Relaxed structures from a DFT study of these cases:
- an O vacancy near the interface of amorphous SiO2 on amorphous InGaZnO4
- an O vacancy with added 2 H near the interface of amorphous SiO2 on amorphous InGaZnO4

They can include metastable forms and reference structures, such as a clean host or a free molecule. Learned potentials proposed many of the starting structures, and made any amorphous part.

A periodic cell (Ga20H2In20O149Si35Zn20, charge +1, net moment 1 μB), relaxed in r2SCAN:
246
Lattice="11 0 0 0 11 0 0 0 26.3236" pbc="T T T"
O 6.864 4.574 0.026
Si 9.292 10.123 0.089
O 7.599 10.006 0.152
O 4.62 10.314 0.269
O 6.683 1.933 0.387
O 9.728 0.59 0.46
Zn 0.49 5.821 0.535
O 1.543 7.513 0.493
O 4.606 3.815 0.568
Ga 6.257 0.198 0.692
Zn 8.804 2.187 0.65
O 2.095 2.571 0.701
O 1.933 10.457 0.77
In 5.411 5.838 0.95
O 9.605 6.027 1.051
O 6.736 7.452 1.177
O 9.979 9.075 1.155
Ga 0.867 8.855 1.821
Zn 2.986 3.957 1.929
In 8.722 7.574 2.003
In 1.8 1.107 2.154
O 9.027 3.319 2.183
O 1.077 4.848 2.211
Zn 4.496 9.547 2.417
O 6.071 10.918 2.47
O 4.299 5.521 2.699
O 2.566 8.567 2.772
Ga 10.634 3.798 2.88
O 10.874 7.602 3.122
O 0.654 10.402 3.105
O 3.454 0.04 3.211
O 6.01 3.023 3.15
O 0.465 2.227 3.365
O 3.16 2.631 3.361
Zn 7.861 2.682 3.549
Zn 3.563 7.125 3.639
Ga 5.558 4.658 3.815
O 8.148 8.605 3.769
Zn 7.401 10.399 3.811
In 5.005 1.337 3.875
Zn 0.802 6.043 3.856
O 7.035 5.793 4.022
O 4.998 8.43 4.014
Ga 2.199 9.966 4.079
O 8.548 0.937 4.215
O 10.251 4.778 4.501
In 10.63 0.747 4.594
Zn 6.62 7.581 4.634
In 9.973 8.28 4.88
O 2.388 6.302 4.957
Ga 2.513 2.348 5.069
O 6.14 0.048 5.208
O 1.758 0.678 5.304
O 7.324 3.308 5.549
O 4.779 4.777 5.487
In 8.3 5.202 5.617
O 2.58 9.135 5.647
Zn 4.979 9.49 5.732
O 4.249 2.069 5.808
O 10.602 9.99 5.76
O 1.808 3.708 6.12
Zn 10.829 3.816 6.204
Ga 3.106 5.04 6.249
In 7.933 1.327 6.297
O 10.126 1.998 6.259
O 0.228 7.186 6.264
O 8.607 7.302 6.279
Ga 1.985 7.634 6.509
Ga 5.647 3.602 6.681
O 6.057 7.992 6.669
In 1.914 10.617 7.153
O 9.509 4.941 7.386
O 3.165 6.489 7.429
O 4.209 10.246 7.358
O 8.053 10.456 7.426
Ga 4.489 1.066 7.46
O 6.132 1.917 7.487
Ga 7.636 8.608 7.461
O 6.618 5.001 7.64
Zn 9.987 10.058 7.565
Ga 10.114 6.788 7.697
O 3.996 4.003 7.921
Zn 5.239 6.63 7.894
O 2.768 1.349 8.088
Zn 10.434 1.852 8.272
O 8.51 2.321 8.341
O 1.796 8.736 8.267
O 0.302 0.127 8.406
O 9.315 8.351 8.54
Ga 2.503 3.053 8.625
Ga 7.976 4.118 8.673
O 0.671 3.335 8.846
O 0.418 6.255 8.952
Ga 6.83 1.493 9.21
O 6.841 8.854 9.366
In 4.645 9.616 9.356
O 5.109 0.652 9.483
In 2.365 6.991 9.48
O 4.461 7.601 9.507
Ga 10.809 4.717 9.745
Zn 4.972 4.272 9.843
H 6.692 7.974 9.767
O 6.666 3.243 9.922
Zn 1.182 9.697 9.969
O 8.969 4.907 10.059
In 8.741 9.793 10.177
O 3.36 2.999 10.336
O 7.785 0.597 10.495
O 6.242 5.895 10.586
O 3.444 5.59 10.699
O 3.054 10.14 10.774
O 10.614 10.334 10.839
In 3.639 1.115 11.145
O 1.523 7.986 11.217
O 9.836 2.372 11.413
O 0.604 4.886 11.422
Ga 7.889 5.731 11.488
Ga 4.816 6.606 11.495
Zn 2.426 4.144 11.584
In 7.741 2.383 11.725
Ga 10.816 0.865 11.858
H 6.943 9.337 11.859
O 1.541 1.526 12.019
O 5.681 1.736 12.123
O 7.876 9.348 12.12
O 4.857 8.318 12.311
Zn 10.498 3.749 12.612
O 7.585 4.247 12.614
In 0.511 6.721 12.585
In 2.805 8.978 12.717
Zn 8.469 7.553 12.905
O 4.721 5.5 13.181
O 3.713 0.659 13.335
O 10.005 10.893 13.327
O 10.26 8.209 13.427
O 2.571 4.029 13.528
O 2.397 6.74 13.488
Zn 8.073 10.913 13.517
Si 5.273 1.11 13.577
O 10.263 5.39 13.687
O 6.157 10.69 13.759
O 8.255 1.833 13.903
Ga 5.613 8.89 13.945
O 1.336 9.843 13.855
In 2.007 1.933 14.033
Si 3.271 5.456 13.985
O 10.897 2.502 14.071
In 6.167 4.066 14.108
Si 10.765 9.633 14.064
O 7.051 7.862 14.438
O 5.43 2.262 14.674
O 3.995 8.996 14.795
Si 9.489 2.321 14.875
Si 9.824 5.248 15.252
O 9.073 3.81 15.423
O 6.422 5.421 15.531
O 3.526 5.542 15.568
O 10.171 9.727 15.588
O 8.833 6.46 15.681
Si 7.233 6.764 15.696
O 2.276 1.977 15.987
O 9.756 1.309 16.1
O 0.179 5.322 16.119
Si 4.003 9.605 16.324
O 5.329 10.538 16.373
O 7.873 10.614 16.587
Si 9.486 10.793 16.604
O 2.693 10.45 16.692
O 4.541 3.635 17.027
O 6.7 7.49 17.038
Si 3.72 5.016 17.085
Si 2.502 0.995 17.217
Si 6.509 0.078 17.338
O 4.238 8.419 17.374
O 6.359 1.684 17.479
O 2.23 4.851 17.719
Si 0.673 5.302 17.652
Si 5.023 2.453 18.006
O 4.631 5.996 18.006
Si 5.367 7.426 17.975
O 3.816 1.381 18.099
O 10.063 10.605 18.089
O 1.249 1.067 18.221
O 0.534 6.815 18.238
O 10.698 4.318 18.489
O 6.424 10.439 18.817
Si 10.931 0.623 19.008
O 10.007 1.913 19.331
O 5.863 7.947 19.436
O 5.372 3.076 19.457
O 2.528 7.903 19.621
Si 1.052 7.235 19.705
Si 10.371 3.413 19.791
Si 5.835 9.494 19.981
O 4.268 9.784 20.289
O 3.131 4.061 20.44
O 0.081 8.296 20.449
O 0.35 10.912 20.379
O 1.15 5.885 20.577
O 0.689 3.335 20.729
Si 4.701 3.83 20.701
O 9.141 4.024 20.671
O 5.347 5.301 20.927
Si 3.26 8.661 20.857
Si 1.737 4.488 21.115
Si 0.564 9.611 21.287
O 6.619 9.744 21.357
O 2.115 9.409 21.712
O 4.004 7.537 21.76
O 4.893 2.957 22.044
Si 5.03 6.347 22.118
Si 8.796 3.936 22.249
O 7.489 3.029 22.509
O 6.444 6.991 22.512
O 1.915 4.696 22.701
O 10.763 9.814 22.652
O 8.528 5.406 22.921
O 8.873 8.045 22.854
Si 6.686 10.366 22.865
O 6.024 0.836 22.955
Si 6.067 2.437 23.018
O 10.112 3.395 23.013
O 8.274 10.602 23.136
Si 7.866 6.853 23.221
O 4.393 5.497 23.367
Si 9.4 9.485 23.405
Si 2.923 5.034 23.903
O 6.01 9.41 23.96
O 5.747 2.951 24.522
Si 10.536 3.426 24.577
O 2.392 6.332 24.738
O 0.706 2.331 24.795
O 2.956 3.67 24.782
O 7.641 6.88 24.842
O 9.703 9.469 24.987
O 2.833 9.095 25.08
O 2.97 0.922 25.154
O 10.894 4.918 25.166
Si 2.206 2.368 25.415
O 9.111 3.172 25.353
In 8.718 5.256 25.723
Si 2.765 7.581 25.708
In 6.276 8.393 25.668
Si 3.071 10.476 25.927
Si 5.912 3.259 26.097
O 4.322 7.318 26.216

A periodic cell (Ga20H2In20O149Si35Zn20), relaxed in r2SCAN:
246
Lattice="11 0 0 0 11 0 0 0 26.3236" pbc="T T T"
O 6.879 4.551 0.026
Si 9.318 10.083 0.109
O 4.75 10.301 0.055
O 7.625 9.973 0.171
O 9.761 0.557 0.442
O 6.717 1.897 0.413
O 1.545 7.484 0.521
Zn 8.84 2.156 0.621
O 4.633 3.763 0.575
Zn 0.449 5.789 0.591
Ga 6.28 0.159 0.726
O 2.151 2.514 0.721
O 2.1 10.438 0.808
In 5.401 5.81 0.938
O 9.545 6.036 0.999
O 6.642 7.481 1.158
O 9.999 9.042 1.181
In 8.633 7.577 1.916
Ga 0.92 8.726 1.907
Zn 2.999 3.888 1.971
In 1.895 1.013 2.192
O 9.048 3.246 2.191
O 1.065 4.745 2.2
O 6.062 10.782 2.489
O 4.308 5.418 2.687
Zn 4.624 9.378 2.705
O 2.718 8.462 2.833
Ga 10.689 3.629 2.877
O 10.965 7.484 3.098
O 0.736 10.254 3.133
O 6.006 2.857 3.158
O 0.453 2.03 3.329
O 3.517 10.933 3.317
O 3.139 2.539 3.419
Zn 7.865 2.519 3.497
O 8.173 8.563 3.682
Ga 5.569 4.525 3.787
Zn 3.667 7 3.757
O 7.032 5.642 3.917
Zn 0.812 5.915 3.911
Zn 7.416 10.304 3.864
In 5.041 1.212 3.991
O 8.564 0.842 4.233
Ga 2.25 9.854 4.151
O 5.144 8.223 4.264
O 10.365 4.547 4.514
In 10.646 0.619 4.655
In 9.97 8.184 4.806
O 2.424 6.147 4.948
Zn 6.843 7.416 4.876
Ga 2.549 2.22 5.148
O 6.173 10.898 5.276
O 1.753 0.562 5.374
O 4.778 4.598 5.449
In 8.408 4.969 5.412
O 7.311 3.168 5.558
O 2.642 9.014 5.706
O 10.582 9.853 5.776
O 4.251 1.894 5.877
O 8.591 6.989 5.867
Zn 5.054 9.316 5.965
O 0.202 7.016 6.132
O 1.87 3.57 6.25
O 10.124 1.871 6.312
Zn 10.879 3.669 6.347
Ga 3.166 4.979 6.293
In 7.944 1.253 6.353
Ga 1.912 7.528 6.524
Ga 5.661 3.536 6.726
O 6.228 7.946 6.957
In 1.98 10.49 7.238
O 9.473 4.801 7.312
O 3.023 6.386 7.454
O 4.255 10.147 7.548
O 8.179 10.518 7.488
Ga 4.495 0.974 7.599
O 6.126 1.842 7.561
O 6.636 4.925 7.632
Ga 10.047 6.632 7.553
Zn 10.049 9.839 7.649
O 4.009 3.899 7.888
Ga 7.542 8.831 7.875
O 2.742 1.265 8.145
O 1.61 8.625 8.201
Zn 10.362 1.673 8.349
O 9.237 8.131 8.306
O 8.483 2.243 8.428
Zn 5.764 6.604 8.413
O 0.324 0.004 8.475
Ga 2.4 3.022 8.451
Ga 7.98 4.06 8.629
O 0.567 3.259 8.732
O 0.391 6.159 8.829
Ga 6.78 1.52 9.341
In 2.345 6.948 9.412
O 4.41 7.619 9.507
O 5.028 0.722 9.646
O 6.86 9.097 9.592
Ga 10.792 4.667 9.692
In 4.763 9.617 9.682
Zn 4.836 4.11 9.824
O 6.605 3.319 9.897
O 8.962 4.851 9.986
Zn 0.963 9.624 9.982
O 3.143 3.011 10.236
O 6.392 6.107 10.407
O 3.559 5.545 10.596
O 7.626 0.766 10.782
In 8.329 9.833 10.826
O 2.894 10.119 10.75
O 10.332 10.32 10.841
In 3.229 1.122 11.021
O 1.464 7.988 11.096
O 0.601 4.893 11.348
Ga 4.887 6.723 11.319
H 9.517 6.853 11.3
O 9.808 2.462 11.397
Ga 8.015 5.909 11.365
Zn 2.433 4.247 11.54
Ga 10.646 0.877 11.831
In 7.757 2.635 11.766
O 1.34 1.551 11.996
O 4.815 8.47 12.084
O 5.72 2.483 12.326
In 0.269 6.828 12.365
Zn 10.512 3.826 12.6
O 7.723 4.526 12.59
H 7.494 6.956 12.569
In 2.756 8.908 12.719
O 7.61 9.467 12.742
O 3.646 1.107 13.118
O 4.643 5.713 13.088
O 9.951 0.037 13.385
O 2.24 6.828 13.397
O 2.54 4.147 13.47
O 10.285 8.342 13.529
Si 5.165 1.543 13.553
O 10.222 5.497 13.649
Zn 8.418 7.871 13.598
Ga 5.777 9.217 13.558
O 5.982 0.129 13.658
Zn 7.95 0.172 13.734
O 1.337 10.002 13.752
In 6.069 4.228 13.9
Si 3.195 5.603 13.907
In 1.934 2.073 14
O 8.25 2.063 13.991
O 10.882 2.7 14.135
Si 10.787 9.797 14.081
O 4.077 9.24 14.515
O 6.711 8.081 14.739
O 5.222 2.549 14.793
Si 9.487 2.52 14.957
Si 9.749 5.431 15.198
O 9.077 3.994 15.528
O 6.315 5.446 15.47
O 3.439 5.644 15.505
O 8.668 6.641 15.454
O 10.272 9.91 15.637
Si 7.031 6.82 15.732
O 2.159 1.991 15.971
O 0.042 5.644 16.129
Si 4.081 9.691 16.089
O 9.773 1.484 16.165
O 5.362 10.661 16.271
O 7.889 10.764 16.487
O 2.757 10.479 16.563
Si 9.505 10.952 16.614
Si 3.602 5.109 17.03
O 4.438 3.748 17.074
O 4.334 8.45 17.08
Si 2.5 0.987 17.155
O 6.732 7.287 17.247
Si 6.506 0.192 17.255
O 6.345 1.792 17.437
O 2.097 4.905 17.625
Si 0.587 5.481 17.63
Si 5.281 7.471 17.948
O 3.812 1.421 18.024
Si 4.986 2.532 17.959
O 4.414 6.116 18.014
O 9.976 10.72 18.131
O 1.289 0.951 18.226
O 0.582 6.976 18.267
O 10.59 4.529 18.49
O 6.434 10.505 18.724
Si 10.927 0.694 19.02
O 10.066 2.046 19.262
O 5.367 3.097 19.438
O 5.684 8.073 19.407
O 2.593 8.111 19.606
Si 1.153 7.369 19.713
Si 10.334 3.553 19.754
Si 5.835 9.616 19.927
O 0.259 0.013 20.437
O 3.111 3.981 20.433
O 4.312 9.986 20.361
O 0.15 8.375 20.488
O 1.345 6.013 20.56
O 0.643 3.498 20.69
Si 4.693 3.849 20.679
O 9.103 4.088 20.689
O 5.234 5.369 20.873
Si 3.309 8.831 20.878
Si 1.768 4.558 21.091
Si 0.58 9.71 21.318
O 6.707 9.803 21.267
O 2.146 9.573 21.719
O 4.021 7.667 21.772
O 4.95 3.017 22.041
Si 4.995 6.414 22.083
Si 8.812 3.957 22.276
O 6.463 6.965 22.428
O 7.531 3.021 22.537
O 1.92 4.711 22.687
O 10.79 9.82 22.701
Si 6.727 10.37 22.802
O 6.047 0.835 22.908
O 8.878 8.039 22.86
Si 6.096 2.435 23.013
O 10.146 3.421 23.012
O 8.524 5.405 23.009
O 8.305 10.606 23.133
Si 7.836 6.874 23.229
O 4.368 5.566 23.345
Si 9.414 9.475 23.422
O 6.058 9.357 23.846
Si 2.915 5.057 23.898
O 5.774 2.909 24.532
Si 10.559 3.432 24.583
O 2.351 6.341 24.729
O 0.731 2.346 24.818
O 2.964 3.692 24.787
O 7.561 6.907 24.839
O 9.706 9.423 25.002
O 2.987 0.921 25.123
O 2.829 9.082 25.077
O 10.895 4.923 25.18
O 9.125 3.162 25.338
Si 2.24 2.367 25.428
In 8.699 5.261 25.647
In 6.177 8.453 25.647
Si 2.745 7.572 25.711
Si 3.15 10.474 25.894
Si 5.943 3.219 26.109
O 4.299 7.279 26.192

A periodic cell (Ga20H2In20O149Si35Zn20, charge +2), relaxed in r2SCAN:
246
Lattice="11 0 0 0 11 0 0 0 26.3236" pbc="T T T"
O 6.882 4.556 0.006
Si 9.324 10.108 0.117
O 4.73 10.296 0.119
O 7.631 9.988 0.195
O 6.723 1.91 0.43
O 9.774 0.571 0.491
O 1.559 7.487 0.52
Zn 8.842 2.169 0.597
O 4.643 3.769 0.582
Zn 0.46 5.802 0.556
Ga 6.281 0.173 0.731
O 2.151 2.523 0.728
O 2.068 10.424 0.821
In 5.412 5.819 0.915
O 9.558 6.037 1
O 6.647 7.493 1.166
O 10.012 9.055 1.179
In 8.641 7.59 1.896
Ga 0.922 8.765 1.869
Zn 3.023 3.894 1.952
In 1.885 1.029 2.186
O 9.076 3.25 2.185
O 1.085 4.763 2.19
O 6.058 10.825 2.505
Zn 4.608 9.42 2.644
O 4.319 5.444 2.684
O 2.715 8.489 2.825
Ga 10.712 3.649 2.858
O 10.98 7.523 3.098
O 6.026 2.885 3.192
O 0.727 10.282 3.158
O 3.503 10.969 3.327
O 0.502 2.077 3.379
O 3.175 2.58 3.447
Zn 7.877 2.508 3.452
Zn 3.681 7.03 3.721
O 8.174 8.563 3.689
Ga 5.567 4.555 3.784
Zn 0.841 5.95 3.844
Zn 7.419 10.314 3.838
O 7.029 5.673 3.934
In 5.033 1.246 3.997
Ga 2.255 9.859 4.135
O 8.565 0.857 4.232
O 5.133 8.281 4.24
O 10.379 4.582 4.5
In 10.649 0.631 4.642
Zn 6.838 7.451 4.843
In 9.982 8.202 4.798
O 2.424 6.189 4.948
Ga 2.539 2.24 5.149
O 6.197 10.948 5.285
O 1.742 0.595 5.423
In 8.422 4.974 5.37
O 4.783 4.627 5.46
O 7.315 3.192 5.613
O 2.615 9.059 5.716
O 10.456 9.898 5.801
O 4.238 1.919 5.93
O 8.62 6.984 5.903
Zn 5.053 9.384 5.921
O 0.216 7.055 6.154
In 7.926 1.231 6.334
O 10.128 1.891 6.299
O 1.875 3.59 6.291
Zn 10.874 3.685 6.272
Ga 3.156 4.997 6.259
Ga 1.939 7.542 6.489
Ga 5.659 3.527 6.712
O 6.188 7.973 6.899
O 9.466 4.793 7.331
In 1.979 10.527 7.257
O 3.138 6.442 7.429
Ga 9.986 6.672 7.506
O 4.237 10.157 7.546
Ga 4.504 0.981 7.645
O 6.128 1.86 7.595
O 8.049 10.553 7.64
O 6.546 4.921 7.715
Zn 9.956 9.899 7.667
O 4.017 3.962 7.928
Ga 7.485 8.786 7.918
Zn 5.33 6.577 8.048
O 1.606 8.651 8.219
O 2.761 1.287 8.294
Zn 10.409 1.714 8.302
O 9.205 8.158 8.333
O 8.524 2.233 8.409
O 0.302 0.011 8.482
Ga 2.436 3.082 8.474
Ga 7.991 4.043 8.57
O 0.603 3.272 8.809
O 0.337 6.209 8.826
Ga 6.887 1.448 9.307
In 2.244 7.022 9.407
O 4.371 7.56 9.495
Ga 10.755 4.699 9.645
O 5.076 0.668 9.653
O 6.827 8.944 9.662
In 4.76 9.565 9.665
Zn 4.998 4.081 9.813
O 6.745 3.231 9.96
O 8.909 4.952 9.957
Zn 0.915 9.661 9.964
O 3.272 3.1 10.276
O 6.028 5.74 10.573
O 2.86 10.1 10.71
O 7.612 0.668 10.804
O 3.12 5.774 10.823
In 8.298 9.758 10.839
In 3.222 1.124 10.887
O 10.296 10.281 10.879
O 1.318 8.072 11.227
Ga 7.703 5.547 11.264
Ga 4.654 6.678 11.347
O 9.722 2.42 11.414
O 0.482 4.848 11.354
Zn 2.353 4.165 11.561
Ga 10.616 0.862 11.809
H 8.441 6.94 11.825
O 1.315 1.575 11.925
In 7.695 2.48 11.867
O 4.759 8.44 12.045
O 5.666 2.398 12.37
In 0.571 6.644 12.473
Zn 10.427 3.775 12.595
O 7.658 4.435 12.707
In 2.752 9.04 12.699
O 7.673 9.316 12.813
O 3.592 0.933 13.021
O 4.604 5.591 13.125
Zn 8.359 7.616 13.431
O 9.905 10.972 13.394
Si 5.083 1.382 13.526
O 2.41 4.161 13.51
Ga 5.747 9.094 13.522
O 5.973 0.003 13.594
O 10.217 5.528 13.622
O 2.313 6.88 13.558
O 1.355 10.13 13.789
Zn 7.913 0.045 13.898
O 10.418 8.285 13.858
In 1.93 2.002 13.966
In 5.929 4.055 13.968
Si 3.19 5.554 13.972
O 8.202 1.966 14.064
O 10.836 2.623 14.096
Si 10.843 9.936 14.2
O 6.573 7.627 14.384
O 4.076 9.182 14.502
H 10.488 7.85 14.728
O 5.039 2.354 14.795
Si 9.47 2.467 14.97
Si 9.742 5.388 15.183
O 8.631 6.606 15.333
O 9.095 3.962 15.502
O 3.491 5.58 15.546
O 6.408 5.169 15.562
Si 6.962 6.635 15.633
O 10.355 9.973 15.745
O 2.087 1.949 15.943
O 0.005 5.707 16.118
Si 4.058 9.638 16.082
O 9.775 1.499 16.22
O 5.391 10.541 16.251
O 7.895 10.755 16.417
O 2.739 10.457 16.493
Si 9.494 10.984 16.7
O 6.646 7.324 17.043
Si 2.456 0.945 17.127
O 4.381 3.679 17.099
Si 3.591 5.063 17.082
O 4.239 8.395 17.081
Si 6.5 0.146 17.238
O 6.298 1.74 17.402
O 2.063 4.924 17.622
Si 0.557 5.508 17.639
Si 5.262 7.449 17.904
O 3.77 1.351 18.002
Si 4.946 2.464 17.977
O 4.453 6.062 18.025
O 1.232 0.872 18.177
O 9.883 10.737 18.225
O 0.555 7.005 18.257
O 10.554 4.545 18.465
O 6.491 10.473 18.703
Si 10.91 0.7 19.065
O 10.075 2.069 19.263
O 5.761 8.042 19.328
O 5.336 3.025 19.447
O 2.595 8.094 19.58
Si 1.141 7.389 19.709
Si 10.331 3.578 19.756
Si 5.879 9.574 19.902
O 4.346 9.936 20.292
O 3.127 4.039 20.414
O 0.285 0.048 20.478
O 1.31 6.027 20.548
O 0.158 8.417 20.474
O 0.66 3.517 20.658
Si 4.7 3.831 20.684
O 9.108 4.113 20.692
Si 3.333 8.806 20.846
O 5.302 5.329 20.875
Si 1.773 4.582 21.082
Si 0.614 9.725 21.335
O 6.723 9.765 21.255
O 4.055 7.634 21.716
O 2.188 9.566 21.697
O 4.924 2.998 22.049
Si 5.029 6.389 22.069
Si 8.812 3.967 22.28
O 6.482 6.968 22.432
O 7.515 3.049 22.529
O 1.926 4.72 22.678
O 10.838 9.81 22.726
Si 6.755 10.367 22.782
O 6.072 0.831 22.867
O 8.905 8.044 22.87
Si 6.093 2.429 23.004
O 10.149 3.414 23
O 8.543 5.411 23.032
O 8.336 10.611 23.09
Si 7.856 6.885 23.234
O 4.38 5.558 23.33
Si 9.44 9.486 23.419
Si 2.927 5.054 23.888
O 6.087 9.38 23.853
O 5.771 2.879 24.533
Si 10.564 3.431 24.57
O 2.368 6.338 24.727
O 0.733 2.344 24.821
O 2.968 3.691 24.785
O 7.576 6.923 24.846
O 9.703 9.462 25.006
O 2.833 9.087 25.082
O 2.987 0.918 25.152
O 10.902 4.923 25.169
O 9.128 3.168 25.323
Si 2.241 2.37 25.428
In 8.711 5.268 25.635
In 6.198 8.459 25.641
Si 2.757 7.571 25.704
Si 3.138 10.469 25.913
Si 5.947 3.221 26.1
O 4.314 7.289 26.187

A periodic cell (Ga20H2In20O149Si35Zn20, charge +2), relaxed in r2SCAN:
246
Lattice="11 0 0 0 11 0 0 0 26.3236" pbc="T T T"
O 6.877 4.588 0.012
O 7.614 10.019 0.149
Si 9.309 10.144 0.079
O 4.637 10.323 0.28
O 6.698 1.951 0.39
O 9.739 0.607 0.47
Zn 0.492 5.836 0.528
O 1.555 7.525 0.499
Zn 8.819 2.208 0.641
O 4.624 3.83 0.574
Ga 6.278 0.214 0.689
O 2.113 2.584 0.712
O 1.95 10.464 0.778
In 5.431 5.854 0.928
O 9.603 6.048 1.035
O 9.999 9.094 1.145
O 6.74 7.478 1.179
Ga 0.888 8.873 1.815
Zn 3.014 3.966 1.929
In 8.731 7.603 1.982
In 1.822 1.117 2.157
O 9.063 3.321 2.191
O 1.095 4.863 2.211
Zn 4.528 9.564 2.418
O 6.099 10.939 2.471
O 4.34 5.537 2.693
O 2.585 8.578 2.778
Ga 10.67 3.798 2.879
O 10.879 7.621 3.12
O 0.685 10.419 3.111
O 3.477 0.058 3.208
O 6.049 3.027 3.164
O 0.507 2.239 3.392
O 3.201 2.661 3.387
Zn 7.898 2.671 3.544
Zn 3.603 7.14 3.624
Ga 5.589 4.669 3.805
Zn 0.821 6.071 3.842
O 8.167 8.614 3.766
Zn 7.413 10.405 3.819
In 5.028 1.347 3.878
O 7.063 5.805 4.022
O 5.037 8.441 4.01
Ga 2.229 9.974 4.081
O 8.586 0.93 4.219
O 10.281 4.781 4.501
In 10.673 0.742 4.608
Zn 6.651 7.59 4.666
O 2.42 6.311 4.935
In 9.98 8.297 4.883
Ga 2.564 2.364 5.094
O 6.142 0.052 5.205
O 1.814 0.693 5.323
O 4.814 4.783 5.477
O 7.368 3.31 5.555
In 8.335 5.209 5.593
O 2.662 9.141 5.641
Zn 4.985 9.489 5.747
O 4.304 2.088 5.839
O 10.721 9.968 5.753
O 1.868 3.719 6.173
Zn 10.879 3.823 6.182
Ga 3.151 5.083 6.234
O 0.253 7.158 6.222
In 7.969 1.329 6.288
O 10.175 2.011 6.255
O 8.632 7.282 6.263
Ga 1.999 7.648 6.481
Ga 5.669 3.597 6.668
O 6.089 7.992 6.665
In 2.002 10.619 7.159
O 8.181 10.454 7.267
O 9.535 4.921 7.37
O 3.191 6.521 7.417
O 4.261 10.244 7.409
Ga 4.549 1.065 7.498
O 6.19 1.925 7.508
Ga 7.617 8.662 7.542
O 6.652 4.993 7.631
Zn 10.071 10.027 7.565
Ga 10.117 6.805 7.656
O 4.049 4.028 7.932
Zn 5.305 6.677 7.96
O 2.819 1.369 8.107
Zn 10.489 1.835 8.245
O 1.742 8.731 8.213
O 8.563 2.285 8.348
O 0.378 0.132 8.399
O 9.364 8.356 8.51
Ga 2.525 3.09 8.57
Ga 8.035 4.087 8.581
O 0.694 3.341 8.839
O 0.412 6.268 8.926
Ga 6.886 1.506 9.243
O 6.893 8.987 9.283
In 2.343 7.053 9.442
In 4.857 9.614 9.403
O 5.146 0.704 9.498
O 4.447 7.614 9.538
Ga 10.832 4.729 9.714
Zn 4.987 4.227 9.818
O 6.743 3.266 9.934
Zn 1.155 9.748 9.922
O 8.973 4.919 9.996
In 8.636 9.729 10.193
O 3.363 3.04 10.316
O 7.79 0.599 10.57
O 6.116 5.802 10.583
O 3.332 5.649 10.693
O 3.07 10.152 10.692
O 10.53 10.332 10.767
In 3.605 1.131 11.057
O 1.503 8.057 11.209
Ga 7.745 5.488 11.31
O 9.815 2.417 11.399
O 0.581 4.905 11.404
Ga 4.724 6.671 11.409
Zn 2.42 4.163 11.572
Ga 10.756 0.867 11.771
In 7.736 2.374 11.771
H 8.482 6.792 11.894
H 6.961 9.064 11.915
O 1.49 1.515 11.954
O 5.664 1.803 12.122
O 7.881 9.218 12.185
O 4.824 8.35 12.284
Zn 10.528 3.761 12.608
In 0.56 6.737 12.555
O 7.566 4.27 12.66
In 2.786 9.108 12.664
O 3.688 0.62 13.229
O 4.681 5.499 13.15
O 9.96 10.907 13.269
Zn 8.55 7.678 13.376
Si 5.229 1.107 13.533
O 2.524 4.031 13.511
O 2.39 6.763 13.494
O 10.369 8.248 13.472
Zn 8.031 10.915 13.463
O 10.204 5.457 13.623
O 6.124 10.692 13.714
O 1.341 10.019 13.827
O 8.218 1.835 13.899
Ga 5.528 8.918 13.932
In 1.957 1.869 13.979
Si 3.238 5.457 13.969
O 10.867 2.52 14.066
In 6.037 4.043 14.081
Si 10.786 9.726 14.06
O 6.895 7.8 14.454
O 5.342 2.23 14.664
O 3.918 9.03 14.771
Si 9.452 2.347 14.863
Si 9.783 5.279 15.193
O 9.04 3.848 15.376
O 3.514 5.531 15.55
O 8.749 6.512 15.52
O 6.393 5.324 15.557
O 10.159 9.799 15.567
Si 7.127 6.701 15.715
O 2.291 1.935 15.919
O 9.702 1.356 16.102
O 0.099 5.393 16.102
Si 3.955 9.6 16.32
O 5.294 10.517 16.351
O 7.836 10.621 16.556
Si 9.445 10.837 16.602
O 2.647 10.432 16.716
O 4.487 3.623 17.021
Si 3.666 5.001 17.073
O 6.658 7.419 17.07
Si 2.466 0.995 17.193
Si 6.469 0.072 17.32
O 4.207 8.389 17.334
O 6.31 1.675 17.461
Si 0.617 5.329 17.635
O 2.162 4.837 17.667
Si 4.98 2.447 18.003
O 4.559 5.978 18.016
Si 5.305 7.403 17.993
O 3.77 1.377 18.091
O 10.014 10.641 18.086
O 1.185 1.119 18.151
O 0.52 6.838 18.23
O 10.639 4.348 18.472
O 6.399 10.421 18.793
Si 10.904 0.659 18.993
O 9.979 1.941 19.338
O 5.343 3.075 19.447
O 5.807 7.948 19.438
O 2.519 7.917 19.618
Si 1.039 7.257 19.699
Si 10.343 3.445 19.788
Si 5.806 9.501 19.977
O 4.244 9.806 20.287
O 0.374 10.935 20.338
O 3.115 4.081 20.427
O 0.066 8.324 20.43
O 1.134 5.908 20.573
O 0.673 3.366 20.707
Si 4.685 3.845 20.692
O 9.126 4.06 20.684
O 5.333 5.318 20.911
Si 3.245 8.676 20.86
Si 1.724 4.511 21.108
Si 0.552 9.64 21.265
O 6.601 9.752 21.346
O 2.095 9.418 21.713
O 4 7.556 21.76
O 4.886 2.982 22.04
Si 5.025 6.361 22.107
Si 8.792 3.952 22.264
O 7.486 3.044 22.517
O 6.447 6.997 22.494
O 10.733 9.862 22.616
O 1.913 4.709 22.696
O 6.007 0.85 22.936
O 8.875 8.059 22.856
Si 6.664 10.378 22.854
Si 6.058 2.45 23.011
O 10.117 3.406 23.013
O 8.528 5.414 22.965
O 8.249 10.611 23.14
Si 7.86 6.872 23.222
O 4.392 5.512 23.36
Si 9.392 9.509 23.393
Si 2.923 5.048 23.896
O 5.983 9.426 23.952
O 5.74 2.953 24.522
Si 10.546 3.438 24.576
O 2.397 6.346 24.739
O 0.714 2.344 24.809
O 2.959 3.689 24.787
O 7.627 6.911 24.843
O 9.718 9.501 24.973
O 2.845 9.108 25.086
O 2.984 0.937 25.169
O 10.904 4.933 25.164
Si 2.218 2.383 25.421
O 9.12 3.192 25.352
In 8.727 5.281 25.691
Si 2.773 7.593 25.707
In 6.273 8.421 25.663
Si 3.087 10.488 25.932
Si 5.924 3.271 26.09
O 4.33 7.333 26.219
